Relaxed structures from a DFT study of CHCHCCHO adsorbed on Ir(111)

They can include metastable forms and reference structures, such as a clean host or a free molecule. Learned potentials proposed many of the starting structures, and made any amorphous part.

A slab (C4H3Ir96O), relaxed in rev-vdW-DF2 with the first 64 atoms held:
104
Lattice="10.9144 0 0 -5.4572 9.4522 0 0 0 27.5" pbc="T T F"
Ir 1.364 0.788 6
Ir 4.093 0.788 6
Ir 6.822 0.788 6
Ir 9.55 0.788 6
Ir 0 3.151 6
Ir 2.729 3.151 6
Ir 5.457 3.151 6
Ir 8.186 3.151 6
Ir -1.364 5.514 6
Ir 1.364 5.514 6
Ir 4.093 5.514 6
Ir 6.822 5.514 6
Ir -2.729 7.877 6
Ir 0 7.877 6
Ir 2.729 7.877 6
Ir 5.457 7.877 6
Ir 0 0 8.228
Ir 2.729 0 8.228
Ir 5.457 0 8.228
Ir 8.186 0 8.228
Ir -1.364 2.363 8.228
Ir 1.364 2.363 8.228
Ir 4.093 2.363 8.228
Ir 6.822 2.363 8.228
Ir -2.729 4.726 8.228
Ir 0 4.726 8.228
Ir 2.729 4.726 8.228
Ir 5.457 4.726 8.228
Ir -4.093 7.089 8.228
Ir -1.364 7.089 8.228
Ir 1.364 7.089 8.228
Ir 4.093 7.089 8.228
Ir 0 1.575 10.456
Ir 2.729 1.575 10.456
Ir 5.457 1.575 10.456
Ir 8.186 1.575 10.456
Ir -1.364 3.938 10.456
Ir 1.364 3.938 10.456
Ir 4.093 3.938 10.456
Ir 6.822 3.938 10.456
Ir -2.729 6.301 10.456
Ir 0 6.301 10.456
Ir 2.729 6.301 10.456
Ir 5.457 6.301 10.456
Ir -4.093 8.665 10.456
Ir -1.364 8.665 10.456
Ir 1.364 8.665 10.456
Ir 4.093 8.665 10.456
Ir 1.364 0.788 12.684
Ir 4.093 0.788 12.684
Ir 6.822 0.788 12.684
Ir 9.55 0.788 12.684
Ir 0 3.151 12.684
Ir 2.729 3.151 12.684
Ir 5.457 3.151 12.684
Ir 8.186 3.151 12.684
Ir -1.364 5.514 12.684
Ir 1.364 5.514 12.684
Ir 4.093 5.514 12.684
Ir 6.822 5.514 12.684
Ir -2.729 7.877 12.684
Ir 0 7.877 12.684
Ir 2.729 7.877 12.684
Ir 5.457 7.877 12.684
Ir 8.19 0 14.894
Ir -1.366 2.379 14.914
Ir 1.356 2.358 14.896
Ir 4.093 2.358 14.894
Ir 6.824 2.373 14.9
Ir -2.723 4.725 14.906
Ir -0.012 4.714 14.902
Ir 2.728 4.719 14.909
Ir 5.47 4.714 14.916
Ir -4.087 7.081 14.904
Ir -1.359 7.084 14.879
Ir 1.362 7.071 14.901
Ir 4.113 7.072 14.911
Ir -5.448 9.441 14.927
Ir -2.745 9.444 14.918
Ir -0.004 9.445 14.892
Ir 5.445 1.542 17.072
Ir 8.185 1.502 17.058
Ir 0 1.584 17.086
Ir 2.731 1.586 17.076
Ir 1.338 3.931 17.085
Ir 4.063 3.915 17.082
Ir -0.001 6.294 17.07
Ir 2.737 6.286 17.081
Ir -2.711 6.37 17.084
Ir 1.365 8.641 17.078
Ir 4.073 8.647 17.073
Ir -1.335 8.659 17.066
Ir 6.778 3.853 17.189
Ir -1.384 3.959 17.23
Ir 5.466 6.281 17.163
Ir -4.111 8.696 17.166
C 8.246 3.796 18.816
C 7.072 6.067 18.751
C 7.173 4.673 19.206
O -4.168 8.386 19.241
H 8.356 2.9 19.444
C 6.746 7.163 19.605
H 6.522 4.34 20.026
H 6.51 6.984 20.669

A slab (C4H3Ir96O), relaxed in rev-vdW-DF2 with the first 64 atoms held:
104
Lattice="10.9144 0 0 -5.4572 9.4522 0 0 0 27.5" pbc="T T F"
Ir 1.364 0.788 6
Ir 4.093 0.788 6
Ir 6.822 0.788 6
Ir 9.55 0.788 6
Ir 0 3.151 6
Ir 2.729 3.151 6
Ir 5.457 3.151 6
Ir 8.186 3.151 6
Ir -1.364 5.514 6
Ir 1.364 5.514 6
Ir 4.093 5.514 6
Ir 6.822 5.514 6
Ir -2.729 7.877 6
Ir 0 7.877 6
Ir 2.729 7.877 6
Ir 5.457 7.877 6
Ir 0 0 8.228
Ir 2.729 0 8.228
Ir 5.457 0 8.228
Ir 8.186 0 8.228
Ir -1.364 2.363 8.228
Ir 1.364 2.363 8.228
Ir 4.093 2.363 8.228
Ir 6.822 2.363 8.228
Ir -2.729 4.726 8.228
Ir 0 4.726 8.228
Ir 2.729 4.726 8.228
Ir 5.457 4.726 8.228
Ir -4.093 7.089 8.228
Ir -1.364 7.089 8.228
Ir 1.364 7.089 8.228
Ir 4.093 7.089 8.228
Ir 0 1.575 10.456
Ir 2.729 1.575 10.456
Ir 5.457 1.575 10.456
Ir 8.186 1.575 10.456
Ir -1.364 3.938 10.456
Ir 1.364 3.938 10.456
Ir 4.093 3.938 10.456
Ir 6.822 3.938 10.456
Ir -2.729 6.301 10.456
Ir 0 6.301 10.456
Ir 2.729 6.301 10.456
Ir 5.457 6.301 10.456
Ir -4.093 8.665 10.456
Ir -1.364 8.665 10.456
Ir 1.364 8.665 10.456
Ir 4.093 8.665 10.456
Ir 1.364 0.788 12.684
Ir 4.093 0.788 12.684
Ir 6.822 0.788 12.684
Ir 9.55 0.788 12.684
Ir 0 3.151 12.684
Ir 2.729 3.151 12.684
Ir 5.457 3.151 12.684
Ir 8.186 3.151 12.684
Ir -1.364 5.514 12.684
Ir 1.364 5.514 12.684
Ir 4.093 5.514 12.684
Ir 6.822 5.514 12.684
Ir -2.729 7.877 12.684
Ir 0 7.877 12.684
Ir 2.729 7.877 12.684
Ir 5.457 7.877 12.684
Ir 0.003 0.013 14.902
Ir 2.733 0.005 14.898
Ir 5.463 0.016 14.918
Ir 8.192 0.01 14.894
Ir -1.356 2.356 14.919
Ir 1.361 2.356 14.908
Ir 4.114 2.356 14.939
Ir 6.827 2.363 14.912
Ir -2.713 4.714 14.901
Ir -0.004 4.714 14.901
Ir 2.731 4.722 14.89
Ir 5.472 4.726 14.895
Ir -4.085 7.096 14.906
Ir -1.357 7.088 14.894
Ir 1.371 7.097 14.893
Ir 4.103 7.103 14.894
Ir 2.728 1.567 17.088
Ir 8.147 1.563 17.105
Ir 1.429 3.969 17.053
Ir 4.108 3.964 17.078
Ir 6.822 3.981 17.067
Ir -2.704 6.303 17.079
Ir 0.015 6.312 17.076
Ir 2.752 6.309 17.078
Ir 5.467 6.313 17.079
Ir -1.369 8.649 17.075
Ir 1.383 8.623 17.061
Ir -4.088 8.677 17.083
Ir 4.108 8.658 17.075
Ir -0.005 1.583 17.209
Ir 5.446 1.576 17.173
Ir -1.318 3.955 17.177
C -0.572 2.76 18.851
C 8.036 1.936 19.072
O 5.691 1.555 19.256
H 0.264 3.193 19.416
C 9.19 2.471 19.646
C 6.826 1.787 19.788
H 9.204 2.742 20.713
H 6.818 1.873 20.889

A slab (C4H3Ir96O), relaxed in rev-vdW-DF2 with the first 64 atoms held:
104
Lattice="10.9144 0 0 -5.4572 9.4522 0 0 0 27.5" pbc="T T F"
Ir 1.364 0.788 6
Ir 4.093 0.788 6
Ir 6.822 0.788 6
Ir 9.55 0.788 6
Ir 0 3.151 6
Ir 2.729 3.151 6
Ir 5.457 3.151 6
Ir 8.186 3.151 6
Ir -1.364 5.514 6
Ir 1.364 5.514 6
Ir 4.093 5.514 6
Ir 6.822 5.514 6
Ir -2.729 7.877 6
Ir 0 7.877 6
Ir 2.729 7.877 6
Ir 5.457 7.877 6
Ir 0 0 8.228
Ir 2.729 0 8.228
Ir 5.457 0 8.228
Ir 8.186 0 8.228
Ir -1.364 2.363 8.228
Ir 1.364 2.363 8.228
Ir 4.093 2.363 8.228
Ir 6.822 2.363 8.228
Ir -2.729 4.726 8.228
Ir 0 4.726 8.228
Ir 2.729 4.726 8.228
Ir 5.457 4.726 8.228
Ir -4.093 7.089 8.228
Ir -1.364 7.089 8.228
Ir 1.364 7.089 8.228
Ir 4.093 7.089 8.228
Ir 0 1.575 10.456
Ir 2.729 1.575 10.456
Ir 5.457 1.575 10.456
Ir 8.186 1.575 10.456
Ir -1.364 3.938 10.456
Ir 1.364 3.938 10.456
Ir 4.093 3.938 10.456
Ir 6.822 3.938 10.456
Ir -2.729 6.301 10.456
Ir 0 6.301 10.456
Ir 2.729 6.301 10.456
Ir 5.457 6.301 10.456
Ir -4.093 8.665 10.456
Ir -1.364 8.665 10.456
Ir 1.364 8.665 10.456
Ir 4.093 8.665 10.456
Ir 1.364 0.788 12.684
Ir 4.093 0.788 12.684
Ir 6.822 0.788 12.684
Ir 9.55 0.788 12.684
Ir 0 3.151 12.684
Ir 2.729 3.151 12.684
Ir 5.457 3.151 12.684
Ir 8.186 3.151 12.684
Ir -1.364 5.514 12.684
Ir 1.364 5.514 12.684
Ir 4.093 5.514 12.684
Ir 6.822 5.514 12.684
Ir -2.729 7.877 12.684
Ir 0 7.877 12.684
Ir 2.729 7.877 12.684
Ir 5.457 7.877 12.684
Ir 1.359 2.348 14.896
Ir -1.369 2.38 14.926
Ir 4.09 2.358 14.902
Ir 6.817 2.388 14.915
Ir -0.02 4.704 14.922
Ir 2.728 4.718 14.899
Ir 5.458 4.741 14.924
Ir 8.181 4.731 14.9
Ir -4.083 7.086 14.909
Ir -1.361 7.085 14.882
Ir 1.354 7.076 14.892
Ir 4.108 7.072 14.903
Ir -5.449 9.436 14.906
Ir -2.739 9.438 14.904
Ir 2.733 9.447 14.895
Ir -0.013 9.451 14.899
Ir 2.717 1.542 17.082
Ir 8.173 1.526 17.063
Ir 0.014 1.555 17.082
Ir 5.45 1.559 17.079
Ir 1.385 3.915 17.077
Ir 4.067 3.902 17.083
Ir -2.652 6.295 17.1
Ir 0.012 6.299 17.067
Ir 2.694 6.284 17.075
Ir -1.365 8.648 17.073
Ir 1.345 8.649 17.077
Ir 4.034 8.674 17.062
Ir -1.339 3.887 17.162
Ir 6.82 3.884 17.191
Ir 5.375 6.283 17.184
Ir -4.085 8.641 17.207
C 7.342 5.587 18.727
C 5.989 7.705 18.803
O -1.897 3.886 19.132
C 7.74 4.279 19.223
C 6.216 6.349 19.228
H 5.277 8.268 19.425
H 7.186 3.821 20.056
H 5.625 5.952 20.064

A slab (C4H3Ir96O), relaxed in rev-vdW-DF2 with the first 64 atoms held:
104
Lattice="10.9144 0 0 -5.4572 9.4522 0 0 0 27.5" pbc="T T F"
Ir 1.364 0.788 6
Ir 4.093 0.788 6
Ir 6.822 0.788 6
Ir 9.55 0.788 6
Ir 0 3.151 6
Ir 2.729 3.151 6
Ir 5.457 3.151 6
Ir 8.186 3.151 6
Ir -1.364 5.514 6
Ir 1.364 5.514 6
Ir 4.093 5.514 6
Ir 6.822 5.514 6
Ir -2.729 7.877 6
Ir 0 7.877 6
Ir 2.729 7.877 6
Ir 5.457 7.877 6
Ir 0 0 8.228
Ir 2.729 0 8.228
Ir 5.457 0 8.228
Ir 8.186 0 8.228
Ir -1.364 2.363 8.228
Ir 1.364 2.363 8.228
Ir 4.093 2.363 8.228
Ir 6.822 2.363 8.228
Ir -2.729 4.726 8.228
Ir 0 4.726 8.228
Ir 2.729 4.726 8.228
Ir 5.457 4.726 8.228
Ir -4.093 7.089 8.228
Ir -1.364 7.089 8.228
Ir 1.364 7.089 8.228
Ir 4.093 7.089 8.228
Ir 0 1.575 10.456
Ir 2.729 1.575 10.456
Ir 5.457 1.575 10.456
Ir 8.186 1.575 10.456
Ir -1.364 3.938 10.456
Ir 1.364 3.938 10.456
Ir 4.093 3.938 10.456
Ir 6.822 3.938 10.456
Ir -2.729 6.301 10.456
Ir 0 6.301 10.456
Ir 2.729 6.301 10.456
Ir 5.457 6.301 10.456
Ir -4.093 8.665 10.456
Ir -1.364 8.665 10.456
Ir 1.364 8.665 10.456
Ir 4.093 8.665 10.456
Ir 1.364 0.788 12.684
Ir 4.093 0.788 12.684
Ir 6.822 0.788 12.684
Ir 9.55 0.788 12.684
Ir 0 3.151 12.684
Ir 2.729 3.151 12.684
Ir 5.457 3.151 12.684
Ir 8.186 3.151 12.684
Ir -1.364 5.514 12.684
Ir 1.364 5.514 12.684
Ir 4.093 5.514 12.684
Ir 6.822 5.514 12.684
Ir -2.729 7.877 12.684
Ir 0 7.877 12.684
Ir 2.729 7.877 12.684
Ir 5.457 7.877 12.684
Ir 6.813 2.349 14.939
Ir -1.367 2.368 14.894
Ir 1.377 2.355 14.894
Ir 4.116 2.35 14.918
Ir -2.723 4.736 14.917
Ir -0.002 4.729 14.89
Ir 2.737 4.72 14.897
Ir 5.472 4.719 14.899
Ir -4.066 7.076 14.914
Ir -1.371 7.084 14.93
Ir 1.36 7.082 14.893
Ir 4.109 7.085 14.899
Ir -5.44 9.442 14.898
Ir -2.703 9.438 14.902
Ir 0.006 9.449 14.92
Ir 2.731 9.449 14.894
Ir 0.013 1.569 17.076
Ir 2.706 1.587 17.062
Ir 8.224 1.564 17.078
Ir -1.34 3.912 17.074
Ir 1.378 3.931 17.078
Ir 4.103 3.947 17.08
Ir 6.83 3.942 17.083
Ir 0.056 6.272 17.071
Ir 2.756 6.289 17.078
Ir 5.468 6.289 17.083
Ir 1.426 8.633 17.065
Ir -4.101 8.674 17.068
Ir -1.354 8.679 17.124
Ir 4.112 8.66 17.08
Ir 5.479 1.568 17.187
Ir -2.715 6.305 17.266
C -1.202 8.639 19.112
O 5.362 1.315 19.242
C -2.334 6.457 19.199
C 4.863 0.275 19.793
H -2.657 5.624 19.836
C -1.709 7.533 19.828
H 4.918 0.27 20.895
H -1.605 7.516 20.923

A slab (C4H3Ir96O), relaxed in rev-vdW-DF2 with the first 64 atoms held:
104
Lattice="10.9144 0 0 -5.4572 9.4522 0 0 0 27.5" pbc="T T F"
Ir 1.364 0.788 6
Ir 4.093 0.788 6
Ir 6.822 0.788 6
Ir 9.55 0.788 6
Ir 0 3.151 6
Ir 2.729 3.151 6
Ir 5.457 3.151 6
Ir 8.186 3.151 6
Ir -1.364 5.514 6
Ir 1.364 5.514 6
Ir 4.093 5.514 6
Ir 6.822 5.514 6
Ir -2.729 7.877 6
Ir 0 7.877 6
Ir 2.729 7.877 6
Ir 5.457 7.877 6
Ir 0 0 8.228
Ir 2.729 0 8.228
Ir 5.457 0 8.228
Ir 8.186 0 8.228
Ir -1.364 2.363 8.228
Ir 1.364 2.363 8.228
Ir 4.093 2.363 8.228
Ir 6.822 2.363 8.228
Ir -2.729 4.726 8.228
Ir 0 4.726 8.228
Ir 2.729 4.726 8.228
Ir 5.457 4.726 8.228
Ir -4.093 7.089 8.228
Ir -1.364 7.089 8.228
Ir 1.364 7.089 8.228
Ir 4.093 7.089 8.228
Ir 0 1.575 10.456
Ir 2.729 1.575 10.456
Ir 5.457 1.575 10.456
Ir 8.186 1.575 10.456
Ir -1.364 3.938 10.456
Ir 1.364 3.938 10.456
Ir 4.093 3.938 10.456
Ir 6.822 3.938 10.456
Ir -2.729 6.301 10.456
Ir 0 6.301 10.456
Ir 2.729 6.301 10.456
Ir 5.457 6.301 10.456
Ir -4.093 8.665 10.456
Ir -1.364 8.665 10.456
Ir 1.364 8.665 10.456
Ir 4.093 8.665 10.456
Ir 1.364 0.788 12.684
Ir 4.093 0.788 12.684
Ir 6.822 0.788 12.684
Ir 9.55 0.788 12.684
Ir 0 3.151 12.684
Ir 2.729 3.151 12.684
Ir 5.457 3.151 12.684
Ir 8.186 3.151 12.684
Ir -1.364 5.514 12.684
Ir 1.364 5.514 12.684
Ir 4.093 5.514 12.684
Ir 6.822 5.514 12.684
Ir -2.729 7.877 12.684
Ir 0 7.877 12.684
Ir 2.729 7.877 12.684
Ir 5.457 7.877 12.684
Ir -1.36 2.365 14.905
Ir 1.364 2.363 14.898
Ir 4.098 2.357 14.888
Ir 6.829 2.36 14.895
Ir -2.709 4.73 14.92
Ir -0.007 4.73 14.917
Ir 2.727 4.727 14.893
Ir 5.468 4.728 14.894
Ir -4.068 7.082 14.912
Ir -1.36 7.092 14.94
Ir 1.347 7.077 14.912
Ir 4.095 7.081 14.905
Ir -5.448 9.44 14.896
Ir -2.719 9.446 14.902
Ir -0.004 9.442 14.904
Ir 2.727 9.441 14.893
Ir 0.022 1.535 17.067
Ir 8.185 1.539 17.068
Ir 2.726 1.605 17.064
Ir 5.484 1.6 17.065
Ir -1.349 3.858 17.107
Ir 1.399 3.932 17.075
Ir 4.106 3.938 17.076
Ir 6.81 3.933 17.075
Ir 2.736 6.29 17.082
Ir 5.475 6.288 17.08
Ir 1.392 8.649 17.076
Ir -4.095 8.651 17.078
Ir 4.103 8.654 17.08
Ir -2.706 6.294 17.201
Ir 0.001 6.295 17.199
Ir -1.358 8.749 17.168
C -1.35 6.276 18.906
O -1.345 3.893 19.183
C -1.353 8.711 19.156
C -1.342 5.058 19.666
C -1.356 7.476 19.726
H 4.103 0.165 19.768
H -1.333 5.11 20.77
H -1.36 7.361 20.82
